Relaxed structures: P63/mcm Zr5Al3C(10-11) on P6/mmm YB2(10-11)

2 cells of Zr5Al3C(10-11) on 9 of YB2(10-11), with [2-1-1-3] along [1-543]; the film is strained by −1.1% and −4.8% in the plane and +2.0% along its normal. The learned potential PET-MAD placed the film on the substrate, for up to three pairs of terminations. DFT then relaxed up to 6 Å on each side of the interface, with the rest of the substrate held and the rest of the film rigid, and the same atoms of each slab alone.

The interface (36 Al, 108 B, 12 C, 54 Y and 60 Zr atoms), relaxed in r2SCAN+rVV10:
270
Lattice="-8.2395 4.8007 0 -4.9437 -14.402 0 0 0 40.32" pbc="T T F"
Y -6.591 -13.364 7.125
Y -11.535 -8.563 7.125
Y -8.239 -8.563 7.125
Y -4.943 -8.563 7.125
Y -9.887 -3.763 7.125
Y -6.591 -3.763 7.125
Y -3.295 -3.763 7.125
Y -8.239 1.038 7.125
Y -4.943 1.038 7.125
B -8.237 -11.234 7.165
B -4.941 -11.234 7.165
B -9.885 -6.433 7.165
B -6.589 -6.433 7.165
B -3.293 -6.433 7.165
B -8.237 -1.632 7.165
B -4.941 -1.632 7.165
B -1.645 -1.632 7.165
B -6.589 3.168 7.165
B -9.886 -10.684 7.63
B -6.59 -10.684 7.63
B -11.534 -5.883 7.63
B -8.238 -5.883 7.63
B -4.942 -5.883 7.63
B -9.886 -1.083 7.63
B -6.59 -1.083 7.63
B -3.295 -1.083 7.63
B -8.238 3.718 7.63
B -4.944 -14.247 9.172
B -9.887 -9.447 9.172
B -6.591 -9.447 9.172
B -3.296 -9.447 9.172
B -8.239 -4.646 9.172
B -4.944 -4.646 9.172
B -1.648 -4.646 9.172
B -6.591 0.155 9.172
B -3.296 0.155 9.172
Y -8.24 -11.607 9.61
Y -4.944 -11.607 9.61
Y -9.888 -6.807 9.61
Y -6.592 -6.807 9.61
Y -3.296 -6.807 9.61
Y -8.24 -2.006 9.61
Y -4.944 -2.006 9.61
Y -1.648 -2.006 9.61
Y -6.592 2.795 9.61
B -11.536 -8.908 9.897
B -8.241 -8.908 9.897
B -4.945 -8.908 9.897
B -9.888 -4.107 9.897
B -6.593 -4.107 9.897
B -3.297 -4.107 9.897
B -8.241 0.694 9.897
B -4.945 0.694 9.897
B -1.649 0.694 9.897
B -6.59 -12.582 11.477
B -11.534 -7.781 11.477
B -8.238 -7.781 11.477
B -4.942 -7.781 11.477
B -9.886 -2.981 11.477
B -6.59 -2.981 11.477
B -3.294 -2.981 11.477
B -8.238 1.82 11.477
B -4.942 1.82 11.477
Y -9.887 -9.892 11.85
Y -6.592 -9.892 11.85
Y -11.535 -5.091 11.85
Y -8.239 -5.091 11.85
Y -4.944 -5.091 11.85
Y -9.887 -0.29 11.85
Y -6.592 -0.29 11.85
Y -3.296 -0.29 11.85
Y -8.239 4.51 11.85
B -8.239 -12.009 12.233
B -4.944 -12.009 12.233
B -9.887 -7.208 12.233
B -6.592 -7.208 12.233
B -3.296 -7.208 12.233
B -8.239 -2.408 12.233
B -4.944 -2.408 12.233
B -1.648 -2.408 12.233
B -6.592 2.393 12.233
B -8.239 -10.878 13.763
B -4.944 -10.878 13.763
B -9.887 -6.077 13.763
B -6.592 -6.077 13.763
B -3.296 -6.077 13.763
B -8.239 -1.277 13.763
B -4.944 -1.276 13.763
B -1.648 -1.277 13.763
B -6.592 3.524 13.763
Y -6.592 -12.995 14.145
Y -11.535 -8.195 14.145
Y -8.239 -8.195 14.145
Y -4.944 -8.195 14.145
Y -9.887 -3.394 14.145
Y -6.592 -3.394 14.145
Y -3.296 -3.394 14.145
Y -8.239 1.407 14.145
Y -4.944 1.407 14.145
B -9.884 -10.317 14.527
B -6.604 -10.319 14.526
B -11.543 -5.507 14.525
B -8.239 -5.518 14.532
B -4.942 -5.518 14.532
B -9.874 -0.72 14.536
B -6.595 -0.723 14.514
B -3.284 -0.716 14.506
B -8.21 4.088 14.51
B -4.916 -13.993 16.031
B -1.637 -4.395 16.047
B -6.571 0.386 16.022
B -3.275 0.399 15.989
B -9.896 -9.186 16.058
B -6.613 -9.182 16.069
B -3.322 -9.167 16.086
B -8.24 -4.378 16.104
B -4.939 -4.395 16.099
Y -1.586 -1.692 16.349
Y -8.228 -11.305 16.447
Y -4.97 -11.267 16.449
Y -9.919 -6.452 16.405
Y -6.614 -6.473 16.425
Y -3.304 -6.476 16.441
Y -4.925 -1.707 16.387
Y -6.546 3.098 16.425
Y -8.248 -1.714 16.486
B -4.912 0.949 16.746
B -6.504 -13.444 16.752
B -11.564 -8.638 16.794
B -8.285 -8.638 16.828
B -4.991 -8.642 16.803
B -3.252 -3.845 16.825
B -8.223 0.972 16.785
B -9.927 -3.815 16.885
B -6.565 -3.829 16.868
B -4.989 -7.602 18.234
B -11.567 -7.496 18.209
B -6.527 -12.387 18.302
B -8.347 -7.462 18.285
B -6.564 -2.706 18.328
B -3.197 -2.631 18.25
B -8.188 2.122 18.256
B -9.967 -2.675 18.408
B -4.887 1.996 18.394
Y -3.152 -0.005 18.534
Y -6.648 -0.025 18.575
Y -9.918 -9.571 18.845
Y -8.25 -4.748 18.776
B -1.576 -2.128 18.816
Y -9.803 0.159 18.839
Y -6.772 -9.623 18.927
B -10 -6.958 18.879
B -6.792 -6.984 18.929
Y -4.792 -4.713 18.902
B -4.733 -2.014 18.917
Y -8.161 4.668 18.872
B -8.111 -11.96 18.954
B -5.005 -11.804 19.003
Y -3.329 -9.613 18.986
B -3.437 -7.077 18.961
B -6.474 2.509 18.984
B -8.293 -2.155 19.189
Al -11.68 -7.5 20.452
Zr -5.32 -7.346 20.609
Al -5.797 -2.548 20.617
Zr -5.125 0.204 20.598
Zr -6.331 -13.144 20.968
C -8.815 -9.405 21.035
Zr -8.888 -7.211 20.999
C -2.631 -4.549 21.003
Zr -2.928 -2.28 21.009
Zr -10.454 -1.969 20.997
Zr -8.789 -11.518 21.163
Al -5.437 -10.507 21.392
Al -7.762 -1.072 21.395
Zr -7.636 -4.078 21.802
Al -10.262 -4.751 22.018
Zr -10.918 -9.509 22.248
Zr -4.45 -4.708 22.347
Al -8.637 3.599 22.296
Zr -6.542 1.439 22.383
Al -6.752 -6.507 22.746
Al -3.676 0.548 22.845
Zr -4.384 -8.427 22.902
Zr -9.654 0.665 23.075
Zr -7.848 -9.066 23.16
C -9.777 -7.886 23.291
C -3.362 -2.943 23.268
Zr -5.322 -1.808 23.427
Zr -11.754 -6.714 23.494
Zr -6.653 -12.05 23.769
Zr -8.717 -2.642 23.839
Al -9.426 -11.344 23.96
Al -2.93 -6.326 24.053
Zr -8.92 -6.063 24.425
Al -4.786 -13.944 24.491
Al -6.527 -4.272 24.488
Zr -2.336 -1.296 24.488
Zr -7.142 2.663 24.737
Al -7.383 -0.147 24.87
Zr -5.433 -6.865 25.038
Al -5.678 -9.697 25.06
Zr -10.363 -8.765 25.457
Zr -3.83 -3.902 25.453
C -10.845 -6.504 25.565
C -4.292 -1.663 25.561
Zr -11.247 -4.227 25.749
Zr -4.691 0.586 25.735
Al -7.738 -8.061 26.168
Al -1.146 -3.261 26.168
Zr -7.889 -10.886 26.33
Zr -9.537 -1.285 26.33
Zr -4.553 -11.679 26.71
Al -8.611 -3.883 26.664
Zr -6.2 -2.077 26.71
Al -2.019 0.918 26.664
Zr -6.544 -5.65 27.103
Zr -8.192 3.951 27.103
Al -3.905 -6.449 27.227
Al -5.553 3.152 27.227
Zr -9.814 -6.297 27.671
Zr -3.223 -1.496 27.671
C -3.515 -9.923 27.829
C -5.163 -0.321 27.829
Zr -5.453 -8.745 27.988
Zr -7.101 0.857 27.988
Al -11.36 -8.614 28.368
Al -4.768 -3.814 28.368
Zr -8.702 -9.352 28.523
Zr -2.11 -4.551 28.523
Zr -10.688 -3.365 28.931
Zr -4.096 1.435 28.931
Al -6.685 -11.144 29.143
Al -8.333 -1.543 29.143
Zr -5.678 -13.71 29.421
Zr -7.326 -4.109 29.421
Al -7.557 -6.937 29.504
Al -0.965 -2.137 29.504
Zr -3.995 -10.793 29.918
Zr -5.643 -1.191 29.918
C -4.434 -8.501 30.054
Zr -4.874 -6.249 30.124
C -6.082 1.1 30.054
Zr -6.522 3.352 30.124
Zr -9.897 -8.099 30.781
Al -9.599 -5.254 30.77
Zr -3.306 -3.299 30.781
Al -3.007 -0.453 30.77
Al -8.834 -10.663 31.144
Al -2.242 -5.863 31.144
Zr -6.366 -8.91 31.171
Zr -8.014 0.691 31.171
Zr -6.92 -12.475 31.92
Al -12.46 -8.386 31.911
Al -5.869 -3.585 31.911
Zr -8.568 -2.874 31.92
Zr -3.502 -8.375 32.054
Zr -5.15 1.227 32.054
Zr -7.317 -6.102 32.329
Zr -0.726 -1.302 32.329
C -5.362 -7.072 32.368
C -7.01 2.529 32.368
Al -4.927 -10.724 32.882
Al -6.575 -1.123 32.882
Zr -10.811 -10.286 33.18
Al -8.44 -8.63 33.208
Zr -10.467 -6.601 33.158
Zr -4.219 -5.485 33.18
Al -1.848 -3.83 33.208
Zr -3.875 -1.8 33.158

The strained slab of P63/mcm Zr5Al3C(10-11) alone (36 Al, 12 C and 60 Zr atoms), relaxed in r2SCAN+rVV10:
108
Lattice="-8.2395 4.8007 0 -4.9437 -14.402 0 0 0 25.92" pbc="T T F"
Zr -7.025 -8.572 6.514
Zr -5.07 0.05 6.559
Al -5.541 -2.631 6.824
Al -11.565 -4.904 6.884
C -8.924 -9.199 7.162
Zr -8.514 -11.393 7.399
C -2.552 -4.606 7.427
Zr -10.377 -1.867 7.359
Zr -2.771 -2.313 7.509
Zr -9.485 -6.957 7.56
Al -7.548 -1.076 7.625
Zr -5.899 -13.526 7.747
Al -5.786 -10.701 7.784
Zr -7.792 -4.047 7.772
Zr -10.884 -9.542 8.477
Al -6.841 -6.502 8.473
Zr -4.445 -4.707 8.532
Al -8.391 3.183 8.502
Zr -4.741 -8.298 8.843
Zr -6.276 1.263 8.753
Al -3.549 0.503 8.862
Al -10.289 -4.234 9.059
Zr -9.569 0.6 9.361
Zr -7.91 -8.957 9.47
C -9.905 -7.813 9.508
C -3.29 -2.983 9.548
Zr -5.222 -1.74 9.707
Zr -11.85 -6.579 9.765
Al -9.402 -11.279 10.114
Zr -8.447 -2.362 10.111
Zr -6.728 -12.055 10.208
Al -2.906 -6.479 10.154
Al -13 -9.127 10.532
Al -6.496 -4.203 10.621
Zr -8.844 -6.011 10.683
Zr -2.236 -1.23 10.688
Zr -7.054 2.739 11.026
Zr -5.504 -6.779 11.095
Al -7.284 -0.025 11.219
Al -5.647 -9.609 11.257
Zr -3.804 -3.872 11.639
Zr -10.381 -8.698 11.658
C -10.81 -6.435 11.786
C -4.23 -1.612 11.78
Zr -4.629 0.644 11.941
Zr -11.24 -4.147 11.957
Al -7.73 -7.996 12.379
Al -1.139 -3.195 12.379
Zr -7.881 -10.821 12.54
Zr -9.529 -1.219 12.54
Zr -4.545 -11.613 12.921
Al -8.604 -3.817 12.874
Zr -6.193 -2.012 12.921
Al -2.012 0.984 12.874
Zr -6.537 -5.585 13.313
Zr -8.185 4.017 13.313
Al -3.898 -6.384 13.438
Al -5.546 3.217 13.438
Zr -9.807 -6.231 13.881
Zr -3.215 -1.431 13.881
C -3.508 -9.857 14.039
C -5.155 -0.256 14.039
Zr -5.445 -8.679 14.199
Zr -7.093 0.922 14.199
Al -11.353 -8.549 14.578
Al -4.761 -3.748 14.578
Zr -8.694 -9.286 14.734
Zr -2.103 -4.486 14.734
Zr -10.68 -3.3 15.141
Zr -4.089 1.501 15.141
Al -6.678 -11.078 15.353
Al -8.325 -1.477 15.353
Zr -5.671 -13.644 15.631
Zr -7.319 -4.043 15.631
Al -7.549 -6.872 15.714
Al -0.958 -2.071 15.714
Zr -3.988 -10.727 16.129
Zr -5.636 -1.126 16.129
C -4.427 -8.436 16.264
Zr -4.867 -6.183 16.334
C -6.074 1.165 16.264
Zr -6.515 3.418 16.334
Zr -9.89 -8.034 16.991
Al -9.591 -5.189 16.98
Zr -3.299 -3.233 16.991
Al -3 -0.388 16.98
Al -8.826 -10.598 17.355
Zr -6.359 -8.845 17.382
Al -2.235 -5.797 17.355
Zr -8.007 0.757 17.382
Zr -6.912 -12.41 18.131
Al -12.453 -8.32 18.121
Al -5.862 -3.52 18.121
Zr -8.56 -2.809 18.131
Zr -3.494 -8.309 18.265
Zr -5.142 1.292 18.265
Zr -7.31 -6.037 18.539
Zr -0.719 -1.236 18.539
C -5.354 -7.006 18.578
C -7.002 2.595 18.578
Al -4.92 -10.659 19.092
Al -6.567 -1.057 19.092
Zr -10.803 -10.221 19.391
Al -8.432 -8.565 19.418
Zr -10.46 -6.535 19.369
Zr -4.212 -5.42 19.391
Al -1.841 -3.764 19.418
Zr -3.868 -1.734 19.369
